Relaxed crystal structures

Gd2Cr3S12 (P-1), relaxed in r2SCAN:
{"group": "P-1", "cell": {"a": 6.152, "b": 6.038, "c": 11.692, "alpha": 82.13, "beta": 108.54, "gamma": 120.23}, "sites": [["Gd", "2i", 0.1877, 0.3637, 0.2959], ["Cr", "1a", 0, 0, 0], ["Cr", "2i", 0.3376, 0.6697, 0.999], ["S", "2i", 0.0683, 0.3674, 0.6572], ["S", "2i", 0.0764, 0.6692, 0.1113], ["S", "2i", 0.2501, 0.9879, 0.8766], ["S", "2i", 0.2895, 0.9455, 0.3879], ["S", "2i", 0.296, 0.3687, 0.5598], ["S", "2i", 0.4022, 0.3408, 0.1218]]}

Y2Cr3S12 (P-1), relaxed in r2SCAN:
{"group": "P-1", "cell": {"a": 6.132, "b": 6.053, "c": 11.603, "alpha": 81.9, "beta": 108.94, "gamma": 120.07}, "sites": [["Y", "2i", 0.1872, 0.36, 0.296], ["Cr", "1a", 0, 0, 0], ["Cr", "2i", 0.3375, 0.6691, 0.9992], ["S", "2i", 0.0679, 0.3683, 0.6581], ["S", "2i", 0.0778, 0.6681, 0.1126], ["S", "2i", 0.2486, 0.9872, 0.8754], ["S", "2i", 0.2849, 0.9486, 0.3888], ["S", "2i", 0.3009, 0.376, 0.5605], ["S", "2i", 0.4026, 0.3401, 0.1228]]}

Y2Cr3S12 (P-1), relaxed in HSE06:
{"group": "P-1", "cell": {"a": 6.12, "b": 6.078, "c": 11.578, "alpha": 82.05, "beta": 109.16, "gamma": 120.14}, "sites": [["Y", "2i", 0.189, 0.3621, 0.2958], ["Cr", "1a", 0, 0, 0], ["Cr", "2i", 0.3357, 0.6678, 0.999], ["S", "2i", 0.0626, 0.3628, 0.6565], ["S", "2i", 0.0798, 0.6689, 0.1138], ["S", "2i", 0.247, 0.9848, 0.8763], ["S", "2i", 0.2896, 0.9544, 0.3901], ["S", "2i", 0.2971, 0.3742, 0.5599], ["S", "2i", 0.4031, 0.3422, 0.1225]]}

Sc2Cr3S12 (P321), relaxed in r2SCAN:
{"group": "P321", "cell": {"a": 6.289, "c": 20.764}, "sites": [["Sc", "2d", "1/3", "2/3", 0.1155], ["Sc", "2d", "1/3", "2/3", 0.8845], ["Cr", "6g", 0.3357, -0.0002, 0.2588], ["S", "6g", 0.3222, 0, 0.0495], ["S", "6g", 0.6591, 0, 0.1889], ["S", "2c", 0, 0, 0.3136], ["S", "2d", "1/3", "2/3", 0.3155], ["S", "2d", "1/3", "2/3", 0.6851], ["S", "6g", 0.3377, 0.1688, 0.4786]]}

Sc2Cr3S12 (C2/m), relaxed in r2SCAN:
{"group": "C2/m", "cell": {"a": 6.25, "b": 11.279, "c": 19.59, "beta": 102.26}, "sites": [["Sc", "8j", 0.5765, 0.3398, 0.378], ["Cr", "4g", 0, 0.3452, 0], ["Cr", "8j", 0.7524, 0.3414, 0.1431], ["S", "4i", 0.3567, 0, 0.0676], ["S", "8j", 0.3776, 0.3029, 0.0706], ["S", "4i", 0.1035, 0, 0.2022], ["S", "8j", 0.1325, 0.328, 0.2011], ["S", "4i", 0.2318, 0, 0.3087], ["S", "8j", 0.1802, 0.3353, 0.3082], ["S", "4i", 0.9221, 0, 0.4477], ["S", "8j", 0.9731, 0.3374, 0.4463]]}

Sc2Cr3O6(O2)3 (P1), relaxed in r2SCAN:
{"group": "P1", "cell": {"a": 5.061, "b": 5.106, "c": 15.639, "alpha": 94.62, "beta": 92.95, "gamma": 118.8}, "sites": [["Sc", "1a", 0, 0, 0], ["Sc", "1a", 0.0993, 0.0721, 0.355], ["Sc", "1a", 0.3945, 0.7268, 0.2249], ["Sc", "1a", 0.704, 0.3398, 0.1333], ["Cr", "1a", 0.1567, 0.8028, 0.5311], ["Cr", "1a", 0.2635, 0.918, 0.8232], ["Cr", "1a", 0.4924, 0.4795, 0.5345], ["Cr", "1a", 0.6109, 0.5934, 0.8218], ["Cr", "1a", 0.8377, 0.1432, 0.5365], ["Cr", "1a", 0.9354, 0.2461, 0.8227], ["O", "1a", 0.0988, 0.6708, 0.3215], ["O", "1a", 0.1133, 0.344, 0.1173], ["O", "1a", 0.1383, 0.4274, 0.4665], ["O", "1a", 0.1723, 0.1713, 0.594], ["O", "1a", 0.2506, 0.563, 0.7725], ["O", "1a", 0.2661, 0.2515, 0.8919], ["O", "1a", 0.2976, 0.9403, 0.1191], ["O", "1a", 0.395, 0.3134, 0.2485], ["O", "1a", 0.4051, 0.0002, 0.0358], ["O", "1a", 0.4444, 0.1143, 0.468], ["O", "1a", 0.4988, 0.4688, 0.3287], ["O", "1a", 0.5139, 0.8244, 0.5901], ["O", "1a", 0.5827, 0.231, 0.7722], ["O", "1a", 0.6031, 0.6028, 0.0297], ["O", "1a", 0.6499, 0.9491, 0.89], ["O", "1a", 0.6901, 0.0672, 0.3229], ["O", "1a", 0.7033, 0.7543, 0.11], ["O", "1a", 0.8031, 0.1273, 0.2402], ["O", "1a", 0.8145, 0.8115, 0.4662], ["O", "1a", 0.8369, 0.4892, 0.5877], ["O", "1a", 0.9109, 0.8909, 0.7616], ["O", "1a", 0.9588, 0.6351, 0.8903], ["O", "1a", 0.9852, 0.7227, 0.2409], ["O", "1a", 0.9987, 0.3975, 0.0371]]}

Sc2Cr3O6(O2)3 (P-3), relaxed in r2SCAN:
{"group": "P-3", "cell": {"a": 5.199, "c": 14.66}, "sites": [["Sc", "2d", "1/3", "2/3", 0.0494], ["Sc", "2c", 0, 0, 0.1703], ["Cr", "6g", 0.6536, -0.0001, 0.3662], ["O", "6g", 0.3997, 0.4052, 0.1518], ["O", "6g", 0.3306, 0.2599, 0.065], ["O", "6g", 0.3082, -0.0013, 0.3026], ["O", "2c", 0, 0, 0.4484], ["O", "2d", "1/3", "2/3", 0.4215], ["O", "2d", "1/3", "2/3", 0.5789]]}
